Relaxed structures from a DFT study of one triplet O2 molecule in amorphous silicon oxycarbide with 9% C and no H (modelled as Si42C10O64)

They can include metastable forms, forms that only their symmetry keeps from distorting, and reference structures, such as a clean host or a free molecule. Many lattices were held, and may come from another functional. Learned potentials proposed many of the starting structures, and made any amorphous part.

A cell of the film with one added O2 (10 C, 66 O and 42 Si atoms, net moment 2 μB), relaxed in r2SCAN+rVV10:
118
Lattice="12.1767 0.158 0.2167 0.1586 11.6059 -0.4266 0.2166 -0.4225 12.1184" pbc="T T T"
Si 0.831 10.451 -0.271
O 0.772 0.45 -0.004
Si 2.395 4.044 0.141
O 7.196 9.523 0.182
Si 4.493 6.011 0.288
C 4.919 7.835 0.533
C 3.736 2.788 0.57
Si 3.126 8.587 0.656
Si 5.468 3.283 0.942
Si 11.952 4.825 0.851
O 3.496 0.133 1.03
O 10.766 5.89 1.032
O 6.464 1.972 1.069
C 11.411 3.044 1.143
C 1.708 7.44 1.125
Si 9.464 2.863 1.238
O 0.548 10.087 1.281
C 8.353 4.494 1.404
Si 7.735 9.884 1.637
C 1.308 4.526 1.698
O 7.597 11.448 1.706
Si 3.17 1.528 1.797
O 3.823 5.742 1.837
O 3.174 9.629 1.901
Si 9.564 5.654 2.038
Si 0.589 8.638 2
O 9.284 9.659 2.023
O 1.605 1.732 2.205
O 11.312 8.123 2.247
Si 2.244 6.046 2.292
Si 5.763 7.742 2.308
Si 7.311 1.394 2.364
Si 0.542 2.956 2.403
O 8.956 7.076 2.436
O 8.799 2.045 2.503
O 5.72 3.875 2.465
O 6.414 6.3 2.59
O 6.925 8.848 2.568
Si 7.02 4.794 2.736
Si 9.837 8.378 2.802
O 5.269 10.841 3
O 3.961 1.554 3.212
Si 4.09 9.741 3.209
O 10.219 4.91 3.338
O 4.663 8.229 3.426
O 0.965 8.856 3.564
O 6.513 1.502 3.788
O 2.04 6.534 3.864
Si 5.107 0.754 4.032
O 12.229 3.086 4.174
O 7.73 4.555 4.188
O 9.81 8.451 4.412
O 3.186 10.314 4.388
Si 9.291 4.621 4.654
Si 1.153 7.688 4.673
O 2.956 3.89 4.999
O 9.846 3.241 5.299
O 11.918 7.143 5.279
O 4.071 3.715 5.475
Si 10.324 7.374 5.509
Si 3.501 11.403 5.548
O 4.725 0.573 5.612
Si 11.439 2.983 5.596
O 9.54 5.943 5.552
O 2.175 0.909 5.966
O 1.729 8.435 6.009
O 11.781 1.59 6.368
O 11.819 4.15 6.665
O 9.976 8.031 6.924
O 3.369 10.463 6.877
Si 0.902 0.881 6.975
O 0.833 10.905 6.953
Si 1.929 9.676 7.067
Si 11.17 4.543 8.111
O 1.359 1.836 8.21
O 11.318 6.148 8.217
O 9.618 4.026 8.258
Si 10.357 7.433 8.365
O 1.879 9.057 8.552
O 2.384 4.351 8.812
O 7.073 3.353 9.138
O 11.057 8.702 9.075
Si 1.354 3.123 9.234
O 4.985 4.928 9.18
O 9.055 6.896 9.173
O 3.385 6.974 9.23
O 12.015 3.855 9.299
Si 8.687 3.273 9.359
O 9.164 1.72 9.466
Si 3.459 5.351 9.554
Si 2.339 8.131 9.778
O 4.679 2.468 9.973
Si 5.731 3.728 9.991
O 9.904 10.946 10.091
O 6.904 7.854 10.235
O 1.17 7.172 10.408
Si 10.592 9.504 10.396
O 3.633 0.15 10.593
Si 8.442 7.411 10.574
Si 9.914 0.941 10.671
O 11.497 1.311 10.671
O 8.887 3.985 10.801
Si 3.581 1.734 10.936
C 1.836 2.469 10.924
O 5.324 9.819 11.006
O 9.518 8.519 11.103
C 2.688 9.211 11.288
O 11.91 9.718 11.27
Si 3.923 10.573 11.269
O 0.536 4.944 11.377
C 3.205 5.207 11.381
Si 6.139 8.521 11.507
Si 0.393 1.472 11.644
Si 1.6 6.165 11.614
O 8.262 6.285 11.73
C 6.084 4.266 11.806
Si 7.933 4.696 11.924
O 9.309 1.489 12.076

A cell of the film with one added O2 (10 C, 66 O and 42 Si atoms, net moment 2 μB), relaxed in r2SCAN+rVV10:
118
Lattice="12.1767 0.158 0.2167 0.1586 11.6059 -0.4266 0.2166 -0.4225 12.1184" pbc="T T T"
Si 0.809 10.442 -0.281
Si 2.371 4.037 0.128
O 7.18 9.499 0.177
Si 4.47 6.004 0.275
C 4.896 7.827 0.525
C 3.712 2.782 0.559
Si 3.103 8.578 0.645
Si 11.928 4.818 0.839
Si 5.444 3.278 0.929
O 3.469 0.129 1.024
O 10.744 5.884 1.021
O 6.44 1.967 1.054
C 11.386 3.037 1.132
C 1.685 7.43 1.113
Si 9.439 2.857 1.226
O 0.529 10.079 1.272
C 8.329 4.489 1.392
Si 7.71 9.876 1.631
C 1.284 4.517 1.685
O 7.565 11.441 1.683
Si 3.145 1.525 1.788
O 3.8 5.733 1.823
O 3.149 9.62 1.888
Si 9.54 5.65 2.024
Si 0.568 8.628 1.989
O 9.258 9.659 2.025
O 1.579 1.725 2.193
O 11.287 8.12 2.234
Si 7.285 1.386 2.349
Si 2.222 6.036 2.279
Si 5.738 7.736 2.303
Si 0.516 2.949 2.391
O 8.931 7.073 2.416
O 8.773 2.036 2.49
O 5.699 3.869 2.452
O 6.39 6.295 2.587
O 6.897 8.845 2.566
Si 6.997 4.789 2.725
Si 9.814 8.372 2.792
O 5.239 10.839 2.986
O 3.934 1.559 3.205
Si 4.062 9.737 3.198
O 10.194 4.91 3.328
O 4.635 8.224 3.418
O 0.948 8.837 3.553
O 6.489 1.493 3.773
O 2.019 6.511 3.856
Si 5.08 0.751 4.02
O 12.208 3.081 4.164
O 7.706 4.546 4.177
O 9.789 8.437 4.401
O 3.158 10.313 4.375
Si 9.268 4.614 4.643
Si 1.135 7.67 4.663
O 9.822 3.232 5.283
O 11.897 7.129 5.269
O 9.517 5.932 5.547
Si 10.304 7.362 5.499
Si 3.476 11.4 5.537
O 4.7 0.57 5.599
Si 11.414 2.974 5.584
O 4.701 5.971 5.887
O 2.15 0.905 5.958
O 5.767 6.559 6.022
O 1.712 8.422 5.997
O 11.756 1.58 6.355
O 11.793 4.14 6.655
O 9.957 8.024 6.912
O 3.347 10.455 6.862
O 0.811 10.893 6.938
Si 0.876 0.872 6.965
Si 1.908 9.665 7.053
Si 11.144 4.534 8.1
O 1.329 1.824 8.203
O 9.592 4.017 8.246
O 11.292 6.139 8.207
Si 10.333 7.426 8.354
O 1.858 9.05 8.539
O 2.359 4.341 8.801
O 7.049 3.344 9.125
O 11.036 8.693 9.064
Si 1.328 3.113 9.223
O 4.961 4.919 9.165
O 9.028 6.892 9.158
O 3.362 6.966 9.215
Si 8.662 3.263 9.347
O 11.99 3.847 9.288
O 9.139 1.71 9.453
Si 3.434 5.342 9.539
Si 2.318 8.124 9.765
O 4.655 2.46 9.963
Si 5.707 3.721 9.979
O 9.883 10.937 10.082
O 6.878 7.849 10.224
O 1.149 7.165 10.396
Si 10.571 9.495 10.386
O 3.613 0.141 10.586
Si 8.417 7.405 10.561
Si 9.89 0.933 10.66
O 11.473 1.304 10.66
O 8.863 3.974 10.789
Si 3.558 1.726 10.926
C 1.812 2.46 10.913
O 5.307 9.817 11.01
O 9.496 8.51 11.091
C 2.667 9.204 11.277
O 11.887 9.707 11.262
Si 3.902 10.566 11.264
O 0.513 4.936 11.365
C 3.183 5.2 11.367
Si 6.117 8.512 11.501
Si 0.369 1.464 11.633
Si 1.578 6.157 11.601
O 8.238 6.276 11.713
C 6.06 4.26 11.793
Si 7.909 4.688 11.911
O 0.963 0.019 12.104
O 9.284 1.482 12.064

A cell of the film with one added O2 (10 C, 66 O and 42 Si atoms, net moment 2 μB), relaxed in r2SCAN+rVV10:
118
Lattice="12.1767 0.158 0.2167 0.1586 11.6059 -0.4266 0.2166 -0.4225 12.1184" pbc="T T T"
Si 0.798 10.422 -0.277
Si 2.361 4.016 0.134
O 7.165 9.488 0.176
Si 4.46 5.983 0.28
C 4.885 7.807 0.525
C 3.703 2.76 0.565
Si 3.093 8.559 0.65
Si 11.919 4.798 0.845
Si 5.435 3.256 0.934
O 3.462 0.107 1.027
O 10.735 5.864 1.027
O 6.431 1.945 1.06
C 11.377 3.016 1.137
C 1.675 7.411 1.119
Si 9.43 2.836 1.231
O 0.515 10.058 1.277
C 8.321 4.468 1.397
Si 7.701 9.856 1.63
C 1.275 4.497 1.691
O 7.562 11.42 1.693
Si 3.137 1.502 1.793
O 3.79 5.714 1.829
O 3.14 9.602 1.894
Si 9.532 5.628 2.031
Si 0.557 8.609 1.995
O 9.249 9.633 2.019
O 1.571 1.705 2.198
O 11.278 8.097 2.244
Si 2.211 6.016 2.285
Si 5.729 7.714 2.3
Si 7.277 1.365 2.355
Si 0.508 2.928 2.396
O 8.923 7.049 2.429
O 8.764 2.017 2.496
O 5.691 3.848 2.457
O 6.382 6.273 2.582
O 6.889 8.822 2.562
Si 6.989 4.768 2.729
Si 9.803 8.352 2.797
O 5.233 10.816 2.991
O 3.926 1.533 3.21
Si 4.056 9.714 3.202
O 10.187 4.885 3.332
O 4.626 8.199 3.415
O 0.94 8.821 3.558
O 6.48 1.472 3.779
O 2.006 6.493 3.862
Si 5.073 0.727 4.026
O 12.199 3.06 4.169
O 7.698 4.529 4.181
O 9.776 8.425 4.406
O 3.155 10.285 4.384
Si 9.26 4.594 4.648
Si 1.123 7.654 4.668
O 9.813 3.212 5.29
O 11.883 7.116 5.273
O 9.508 5.914 5.548
Si 10.289 7.347 5.503
Si 3.471 11.374 5.544
O 4.694 0.547 5.606
Si 11.406 2.954 5.589
O 6.869 7.979 5.718
O 6.553 9.161 5.75
O 2.144 0.878 5.964
O 1.699 8.402 6.003
O 11.75 1.56 6.36
O 11.784 4.12 6.659
O 9.941 8.006 6.917
O 3.339 10.431 6.871
O 0.801 10.874 6.945
Si 0.869 0.851 6.97
Si 1.897 9.645 7.06
Si 11.135 4.514 8.104
O 1.321 1.805 8.207
O 11.281 6.12 8.208
O 9.583 3.997 8.251
Si 10.322 7.406 8.357
O 1.846 9.028 8.546
O 2.349 4.322 8.807
O 7.039 3.323 9.132
O 11.024 8.673 9.068
Si 1.319 3.094 9.229
O 4.951 4.899 9.174
O 3.352 6.946 9.224
O 9.019 6.87 9.164
O 11.981 3.828 9.293
Si 8.653 3.244 9.352
O 9.13 1.691 9.459
Si 3.425 5.322 9.548
Si 2.306 8.103 9.772
O 4.646 2.44 9.968
Si 5.697 3.7 9.985
O 9.872 10.917 10.085
O 6.869 7.828 10.227
O 1.137 7.144 10.402
Si 10.559 9.475 10.39
O 3.6 0.121 10.589
Si 8.408 7.384 10.566
Si 9.881 0.913 10.665
O 11.464 1.282 10.665
O 8.854 3.957 10.794
Si 3.547 1.706 10.931
C 1.802 2.44 10.919
O 5.293 9.794 11.005
O 9.486 8.49 11.096
C 2.655 9.184 11.283
O 11.877 9.688 11.265
Si 3.89 10.546 11.266
O 0.503 4.916 11.371
C 3.172 5.178 11.374
Si 6.105 8.493 11.5
Si 0.359 1.443 11.638
Si 1.567 6.136 11.607
O 8.227 6.257 11.721
C 6.051 4.239 11.799
Si 7.9 4.668 11.916
O 0.954 -0.001 12.11
O 9.275 1.461 12.069

A cell of the film with one added O2 (10 C, 66 O and 42 Si atoms, net moment 2 μB), relaxed in r2SCAN+rVV10:
118
Lattice="12.1767 0.158 0.2167 0.1586 11.6059 -0.4266 0.2166 -0.4225 12.1184" pbc="T T T"
Si 0.799 10.448 -0.286
Si 2.363 4.042 0.125
O 7.169 9.51 0.172
Si 4.462 6.009 0.273
C 4.887 7.833 0.521
C 3.704 2.787 0.556
Si 3.094 8.584 0.642
Si 11.92 4.823 0.835
Si 5.437 3.283 0.926
O 3.462 0.134 1.02
O 10.736 5.889 1.016
O 6.432 1.97 1.051
C 11.378 3.042 1.128
C 1.676 7.436 1.11
Si 9.431 2.862 1.222
O 0.516 10.083 1.268
C 8.322 4.493 1.388
Si 7.703 9.882 1.626
C 1.276 4.523 1.682
O 7.562 11.446 1.684
Si 3.137 1.529 1.785
O 3.791 5.739 1.821
O 3.14 9.627 1.885
Si 9.533 5.654 2.02
Si 0.558 8.634 1.986
O 9.252 9.66 2.015
O 1.571 1.73 2.188
O 11.279 8.122 2.236
Si 7.278 1.391 2.346
Si 2.212 6.042 2.276
Si 5.73 7.742 2.3
Si 0.508 2.954 2.387
O 5.693 3.874 2.449
O 8.923 7.075 2.416
O 8.766 2.043 2.486
O 6.382 6.3 2.58
O 6.891 8.85 2.561
Si 6.99 4.795 2.721
Si 9.804 8.376 2.789
O 5.231 10.844 2.982
O 3.926 1.563 3.202
Si 4.055 9.742 3.194
O 10.188 4.911 3.321
O 4.627 8.23 3.413
O 0.941 8.846 3.55
O 6.481 1.499 3.77
O 2.009 6.519 3.853
Si 5.072 0.756 4.016
O 12.202 3.085 4.161
O 7.701 4.556 4.173
O 9.777 8.444 4.399
O 3.152 10.318 4.373
Si 9.264 4.617 4.638
Si 1.126 7.68 4.659
O 9.815 3.233 5.278
O 11.888 7.141 5.267
O 9.519 5.932 5.543
Si 10.293 7.368 5.495
Si 3.469 11.405 5.534
O 4.693 0.575 5.596
Si 11.407 2.978 5.58
O 6.795 7.47 5.787
O 2.143 0.909 5.955
O 1.704 8.429 5.994
O 11.75 1.584 6.352
O 6.466 6.665 6.65
O 11.784 4.144 6.65
O 9.941 8.027 6.909
O 3.341 10.46 6.86
O 0.804 10.9 6.937
Si 0.87 0.877 6.962
Si 1.901 9.672 7.051
Si 11.136 4.539 8.095
O 1.322 1.831 8.2
O 9.583 4.022 8.241
O 11.283 6.144 8.202
Si 10.323 7.43 8.35
O 1.85 9.055 8.537
O 2.351 4.348 8.799
O 7.04 3.35 9.122
O 11.025 8.698 9.058
Si 1.32 3.12 9.22
O 4.953 4.925 9.164
O 9.017 6.896 9.154
O 3.355 6.972 9.215
Si 8.654 3.269 9.343
O 11.982 3.853 9.284
O 9.131 1.717 9.45
Si 3.427 5.348 9.539
Si 2.309 8.13 9.764
O 4.647 2.466 9.959
Si 5.698 3.726 9.976
O 9.874 10.943 10.076
O 6.869 7.855 10.22
O 1.14 7.171 10.393
Si 10.561 9.5 10.38
O 3.603 0.147 10.582
Si 8.407 7.41 10.557
Si 9.882 0.939 10.655
O 11.465 1.309 10.656
O 8.855 3.982 10.785
Si 3.549 1.731 10.923
C 1.804 2.466 10.91
O 5.296 9.821 11.003
O 9.486 8.516 11.086
C 2.657 9.21 11.275
O 11.878 9.713 11.255
Si 3.892 10.572 11.26
O 0.506 4.941 11.362
C 3.174 5.205 11.366
Si 6.107 8.518 11.496
Si 0.361 1.469 11.629
Si 1.569 6.163 11.598
O 8.228 6.282 11.711
C 6.052 4.265 11.79
Si 7.901 4.693 11.907
O 0.955 0.024 12.1
O 9.276 1.487 12.06

A cell of the film with one added O2 (10 C, 66 O and 42 Si atoms, net moment 2 μB), relaxed in r2SCAN+rVV10:
118
Lattice="11.4653 -0.0098 0.0348 -0.0104 11.7536 -0.1837 0.0364 -0.1831 11.8966" pbc="T T T"
Si 0.86 6.263 -0.057
Si 11.259 8.869 -0.094
O 1.068 7.872 -0.02
Si 8.12 8.59 0.12
O 3.343 0.606 0.291
Si 2.54 3.952 0.339
Si 5.3 9.46 0.256
O 0.178 10.327 0.421
O 9.249 5.415 0.534
Si 5.565 3.936 0.602
O 1.116 3.332 0.832
Si 8.706 3.948 0.959
C 9.784 8.25 0.957
O 3.907 9.224 1.104
C 6.905 9.492 1.216
Si 9.977 6.463 1.542
C 3.887 3.923 1.601
C 7.868 1.145 1.679
C 0.263 5.878 1.677
C 7.019 4.069 1.787
Si 3.127 0.2 1.857
O 4.112 6.774 1.942
Si 0.354 10.879 1.916
O 11.157 0.585 2.029
Si 0.156 3.957 2.008
Si 7.481 11.161 2.011
C 9.929 3.233 2.132
O 1.938 10.968 2.146
O 9.067 10.799 2.208
O 4.539 11.406 2.206
Si 9.781 1.365 2.377
Si 3.743 8.284 2.419
O 6.786 6.851 2.488
Si 9.624 9.301 2.522
O 2.832 1.546 2.654
Si 6.956 2.463 2.742
Si 6.857 8.446 2.735
Si 3.886 5.393 2.758
O 2.146 8.11 2.868
Si 3.9 2.68 3.038
O 9.343 6.208 3.032
O 11.131 9.772 2.995
Si 6.727 5.361 3.134
Si 1.223 6.72 3.129
O 5.422 2.112 3.19
O 8.376 8.713 3.427
O 0.828 3.55 3.451
C 5.23 8.949 3.544
O 6.717 11.278 3.486
O 5.211 5.009 3.598
Si 5.156 10.781 3.562
Si 9.427 3.134 3.956
C 2.48 5.674 3.981
O 9.883 1.549 4.054
O 7.801 2.894 4.081
O 0.034 6.786 4.277
O 3.252 3.157 4.478
Si 10.074 6.013 4.482
Si 1.879 4.048 4.579
O 7.416 5.426 4.607
O 10.024 4.391 4.801
O 4.167 11.222 4.773
O 4.588 6.971 5.125
Si 5.481 8.274 5.243
Si 3.077 6.597 5.464
O 9.326 6.738 5.705
O 6.945 7.781 5.717
Si 7.746 6.382 5.866
O 2.151 7.901 5.879
O 1.134 4.093 6.038
Si 4.132 10.648 6.294
O 4.964 9.265 6.391
O 3.384 5.765 6.836
O 2.668 10.296 6.889
O 8.901 2.458 6.963
O 7.503 5.592 7.239
Si 1.98 8.851 7.217
O 5.015 -0.043 7.275
Si 0.898 4.456 7.609
O 9.526 1.671 7.66
O 0.46 9.168 7.686
O 1.255 6.003 8.036
O 10.838 4.541 8.203
Si 2.826 6.367 8.243
O 2.832 7.99 8.363
O 1.909 3.492 8.454
O 10.292 7.295 8.512
O 9.48 10.043 8.606
Si 5.79 0.043 8.663
O 6.616 1.426 8.689
Si 10.658 8.87 8.716
Si 7.466 5.336 8.832
O 6.867 10.621 8.776
O 4.576 3.073 8.851
Si 10.43 5.81 9.209
O 7.017 3.859 9.256
Si 3.227 3.775 9.366
O 3.456 5.415 9.383
O 6.37 6.383 9.414
Si 5.999 2.663 9.539
O 8.89 5.501 9.562
Si 8.258 10.521 9.631
O 4.553 0.199 9.724
O 11.089 8.959 10.251
O 11.361 5.786 10.581
O 8.3 0.158 10.744
O 8.252 9.269 10.654
O 3.022 3.098 10.83
Si 6.085 6.585 10.993
O 5.24 7.974 11.149
Si 4.76 0.462 11.312
C 5.908 2.052 11.377
O 5.438 10.762 11.501
O 8.629 2.753 11.557
O 5.547 5.139 11.572
Si 7.725 1.386 11.727
O 7.497 6.963 11.696
O 2.305 5.316 11.757

A cell of the film with one added O2 (10 C, 66 O and 42 Si atoms, net moment 2 μB), relaxed in r2SCAN+rVV10:
118
Lattice="11.4653 -0.0098 0.0348 -0.0104 11.7536 -0.1837 0.0364 -0.1831 11.8966" pbc="T T T"
Si 0.856 6.269 -0.059
Si 11.255 8.873 -0.093
O 1.065 7.878 -0.016
Si 8.116 8.592 0.121
O 3.338 0.615 0.286
Si 2.536 3.958 0.335
Si 5.294 9.466 0.253
O 0.168 10.333 0.419
O 9.245 5.422 0.532
Si 5.561 3.941 0.599
O 1.112 3.338 0.829
Si 8.701 3.955 0.957
C 9.779 8.254 0.959
O 3.901 9.23 1.101
C 6.899 9.498 1.213
Si 9.973 6.468 1.542
C 3.883 3.929 1.598
C 7.865 1.151 1.677
C 0.259 5.883 1.675
C 7.014 4.075 1.785
Si 3.119 0.208 1.852
O 4.106 6.781 1.94
Si 0.347 10.885 1.914
O 11.151 0.591 2.029
Si 0.152 3.963 2.005
Si 7.476 11.166 2.004
C 9.925 3.24 2.128
O 1.931 10.975 2.14
O 9.061 10.804 2.209
O 4.529 11.412 2.204
Si 9.775 1.372 2.375
Si 3.737 8.291 2.417
O 6.778 6.857 2.485
Si 9.618 9.306 2.524
O 2.825 1.553 2.65
Si 6.951 2.469 2.741
Si 6.849 8.451 2.73
Si 3.881 5.399 2.756
O 2.14 8.117 2.867
Si 3.894 2.686 3.034
O 9.339 6.209 3.032
O 11.127 9.777 2.993
Si 6.721 5.367 3.132
Si 1.219 6.726 3.127
O 5.417 2.117 3.187
O 0.823 3.558 3.45
O 8.368 8.713 3.422
C 5.224 8.956 3.542
O 6.707 11.288 3.474
O 5.206 5.015 3.596
Si 5.149 10.788 3.558
Si 9.422 3.143 3.949
C 2.476 5.681 3.979
O 9.877 1.559 4.052
O 7.797 2.901 4.08
O 0.029 6.788 4.276
O 3.247 3.163 4.476
Si 10.069 6.017 4.483
Si 1.876 4.056 4.577
O 7.41 5.434 4.606
O 10.015 4.394 4.805
O 4.165 11.23 4.773
O 4.586 6.977 5.124
Si 5.478 8.282 5.24
Si 3.075 6.605 5.462
O 9.296 10.642 5.556
O 9.322 6.746 5.704
O 6.943 7.791 5.713
Si 7.742 6.391 5.864
O 2.15 7.909 5.877
O 1.131 4.101 6.036
O 8.174 10.87 5.986
Si 4.133 10.655 6.294
O 4.962 9.271 6.39
O 3.379 5.771 6.833
O 2.668 10.304 6.89
O 7.498 5.603 7.238
Si 1.979 8.858 7.216
O 5.02 -0.038 7.273
Si 0.894 4.461 7.607
O 0.459 9.176 7.685
O 1.251 6.008 8.036
O 10.833 4.545 8.2
Si 2.823 6.372 8.241
O 2.829 7.996 8.361
O 1.907 3.497 8.451
O 10.291 7.301 8.506
O 9.481 10.05 8.615
Si 5.794 0.05 8.661
O 6.623 1.432 8.687
Si 10.658 8.875 8.716
O 4.574 3.075 8.848
Si 7.461 5.346 8.83
O 6.863 10.624 8.786
Si 10.426 5.816 9.206
O 7.012 3.869 9.253
Si 3.226 3.779 9.362
O 3.455 5.419 9.379
O 6.364 6.392 9.413
Si 6 2.668 9.534
O 8.885 5.512 9.56
Si 8.255 10.525 9.637
O 4.553 0.209 9.719
O 11.09 8.957 10.251
O 11.357 5.794 10.579
O 8.299 0.162 10.748
O 8.252 9.271 10.656
O 3.019 3.104 10.827
Si 6.079 6.591 10.992
O 5.234 7.98 11.147
Si 4.757 0.469 11.308
C 5.906 2.059 11.375
O 5.431 10.769 11.5
O 8.626 2.761 11.555
O 5.542 5.145 11.57
Si 7.722 1.393 11.726
O 7.491 6.966 11.696
O 2.3 5.322 11.753

A cell of the film with one added O2 (10 C, 66 O and 42 Si atoms, net moment 2 μB), relaxed in r2SCAN+rVV10:
118
Lattice="11.4653 -0.0098 0.0348 -0.0104 11.7536 -0.1837 0.0364 -0.1831 11.8966" pbc="T T T"
Si 0.847 6.268 -0.061
Si 11.248 8.873 -0.094
O 1.056 7.876 -0.024
Si 8.107 8.597 0.119
O 3.328 0.613 0.286
Si 2.529 3.957 0.336
Si 5.287 9.468 0.255
O 0.17 10.329 0.423
O 9.237 5.423 0.531
Si 5.554 3.943 0.6
O 1.105 3.338 0.831
Si 8.694 3.956 0.956
C 9.772 8.256 0.957
O 3.893 9.234 1.103
C 6.892 9.501 1.215
Si 9.965 6.47 1.541
C 3.876 3.931 1.598
C 7.857 1.153 1.678
C 0.251 5.885 1.675
C 7.008 4.077 1.785
Si 3.114 0.209 1.853
O 4.098 6.783 1.94
Si 0.342 10.886 1.917
O 11.145 0.591 2.025
Si 0.145 3.965 2.006
Si 7.469 11.169 2.01
C 9.918 3.241 2.127
O 1.927 10.977 2.146
O 9.055 10.806 2.206
O 4.527 11.416 2.204
Si 9.769 1.372 2.373
Si 3.729 8.293 2.417
O 6.773 6.86 2.486
Si 9.611 9.308 2.521
O 2.82 1.555 2.648
Si 6.944 2.471 2.742
Si 6.843 8.455 2.733
Si 3.873 5.402 2.755
O 2.131 8.118 2.867
Si 3.888 2.689 3.035
O 9.331 6.211 3.031
O 11.118 9.78 2.996
Si 6.714 5.37 3.132
Si 1.211 6.727 3.127
O 5.41 2.12 3.189
O 8.363 8.72 3.425
O 0.815 3.56 3.451
C 5.216 8.957 3.543
O 6.703 11.286 3.484
O 5.199 5.018 3.595
Si 5.142 10.79 3.56
Si 9.416 3.143 3.949
O 9.873 1.558 4.05
C 2.468 5.683 3.979
O 7.791 2.902 4.08
O 0.021 6.789 4.276
O 3.239 3.165 4.475
Si 10.06 6.017 4.482
Si 1.868 4.057 4.577
O 7.402 5.436 4.606
O 10.008 4.394 4.804
O 4.153 11.231 4.772
O 4.577 6.979 5.126
Si 5.468 8.284 5.241
Si 3.065 6.607 5.463
O 9.313 6.745 5.704
O 6.934 7.792 5.713
Si 7.733 6.392 5.864
O 2.14 7.911 5.878
O 1.124 4.101 6.037
Si 4.122 10.658 6.294
O 4.952 9.274 6.389
O 3.369 5.773 6.834
O 2.658 10.306 6.893
O 7.487 5.605 7.238
Si 1.969 8.86 7.218
O 5.007 -0.032 7.272
Si 0.884 4.459 7.608
O 0.45 9.178 7.685
O 1.241 6.006 8.037
O 10.823 4.545 8.199
Si 2.812 6.373 8.242
O 2.818 7.996 8.364
O 1.896 3.495 8.453
O 10.286 7.304 8.509
O 9.471 10.053 8.607
Si 5.783 0.055 8.659
O 6.612 1.437 8.685
Si 10.649 8.879 8.716
Si 7.452 5.349 8.831
O 6.856 10.63 8.775
O 4.567 3.083 8.85
Si 10.418 5.817 9.205
O 7.006 3.872 9.257
Si 3.216 3.779 9.364
O 3.442 5.42 9.381
O 6.355 6.394 9.413
Si 5.992 2.672 9.536
O 8.877 5.517 9.559
Si 8.246 10.528 9.631
O 4.544 0.211 9.719
O 1.008 0.124 9.84
O 11.075 8.967 10.253
O 0.419 0.918 10.562
O 11.348 5.79 10.578
O 8.288 0.164 10.745
O 8.239 9.274 10.652
O 3.008 3.1 10.827
Si 6.071 6.593 10.993
O 5.225 7.982 11.149
Si 4.748 0.47 11.308
C 5.898 2.06 11.375
O 5.423 10.77 11.498
O 8.619 2.76 11.555
O 5.534 5.147 11.571
Si 7.714 1.393 11.726
O 7.483 6.97 11.696
O 2.292 5.32 11.753

A cell of the film with one added O2 (10 C, 66 O and 42 Si atoms, net moment 2 μB), relaxed in r2SCAN+rVV10:
118
Lattice="11.4653 -0.0098 0.0348 -0.0104 11.7536 -0.1837 0.0364 -0.1831 11.8966" pbc="T T T"
Si 0.83 6.253 -0.055
Si 11.228 8.858 -0.088
O 1.037 7.862 -0.016
Si 8.09 8.578 0.131
O 3.311 0.588 0.297
Si 2.507 3.944 0.341
Si 5.273 9.452 0.265
O 0.145 10.317 0.427
O 9.223 5.406 0.534
Si 5.535 3.928 0.604
O 1.083 3.324 0.835
Si 8.675 3.94 0.958
C 9.754 8.239 0.966
O 3.878 9.217 1.11
C 6.876 9.483 1.226
Si 9.948 6.453 1.545
C 3.855 3.916 1.599
C 7.84 1.134 1.683
C 0.234 5.869 1.679
C 6.99 4.064 1.786
Si 3.093 0.185 1.863
O 4.082 6.767 1.945
Si 0.321 10.868 1.923
O 11.126 0.574 2.037
Si 0.123 3.949 2.009
Si 7.45 11.152 2.019
C 9.898 3.225 2.131
O 9.036 10.789 2.219
O 1.905 10.955 2.154
O 4.503 11.396 2.221
Si 9.75 1.356 2.381
Si 3.712 8.276 2.424
O 6.755 6.844 2.493
Si 9.593 9.29 2.531
O 2.794 1.537 2.649
Si 6.925 2.456 2.738
Si 6.826 8.438 2.744
Si 3.857 5.384 2.759
O 2.115 8.101 2.871
Si 3.864 2.67 3.029
O 9.313 6.193 3.034
O 11.1 9.762 3.003
Si 6.7 5.354 3.138
Si 1.195 6.709 3.13
O 5.388 2.102 3.171
O 8.346 8.702 3.436
O 0.79 3.543 3.455
O 6.684 11.271 3.494
O 5.184 4.997 3.594
C 5.197 8.939 3.553
Si 5.124 10.772 3.574
Si 9.396 3.131 3.951
C 2.451 5.663 3.982
O 9.849 1.546 4.057
O 7.77 2.892 4.077
O 11.471 6.762 4.313
O 3.215 3.144 4.47
Si 10.044 6.003 4.485
Si 1.846 4.039 4.578
O 7.387 5.428 4.613
O 9.986 4.381 4.809
O 4.139 11.213 4.79
O 4.564 6.948 5.129
Si 5.447 8.259 5.248
Si 3.05 6.583 5.466
O 9.302 6.741 5.702
O 6.916 7.782 5.721
Si 7.723 6.386 5.87
O 2.124 7.886 5.881
O 1.103 4.082 6.038
O 5.63 2.429 6.076
O 5.594 3.643 6.223
Si 4.096 10.627 6.307
O 4.918 9.238 6.399
O 3.349 5.749 6.838
O 2.628 10.281 6.898
Si 1.946 8.832 7.222
O 4.983 -0.077 7.297
O 7.497 5.609 7.251
Si 0.863 4.439 7.61
O 0.424 9.144 7.688
O 1.22 5.985 8.04
O 10.802 4.523 8.204
Si 2.792 6.348 8.246
O 2.796 7.971 8.369
O 1.874 3.473 8.452
O 10.253 7.276 8.522
O 9.448 10.026 8.614
Si 5.761 0.022 8.68
O 6.591 1.404 8.707
Si 10.623 8.851 8.722
Si 7.436 5.329 8.837
O 6.836 10.598 8.793
O 4.535 3.039 8.87
O 6.971 3.85 9.239
Si 10.395 5.79 9.216
Si 3.19 3.753 9.37
O 3.424 5.392 9.383
O 6.342 6.377 9.421
Si 5.968 2.646 9.546
O 8.857 5.476 9.578
Si 8.229 10.505 9.642
O 4.522 0.183 9.738
O 11.059 8.945 10.256
O 11.332 5.77 10.585
O 8.227 9.256 10.666
O 8.272 0.145 10.752
O 2.978 3.082 10.835
Si 6.055 6.578 10.999
O 5.212 7.968 11.155
Si 4.731 0.452 11.323
C 5.879 2.043 11.386
O 5.415 10.757 11.517
O 8.598 2.743 11.558
O 5.515 5.131 11.574
Si 7.696 1.374 11.732
O 7.466 6.952 11.706
O 2.276 5.308 11.758
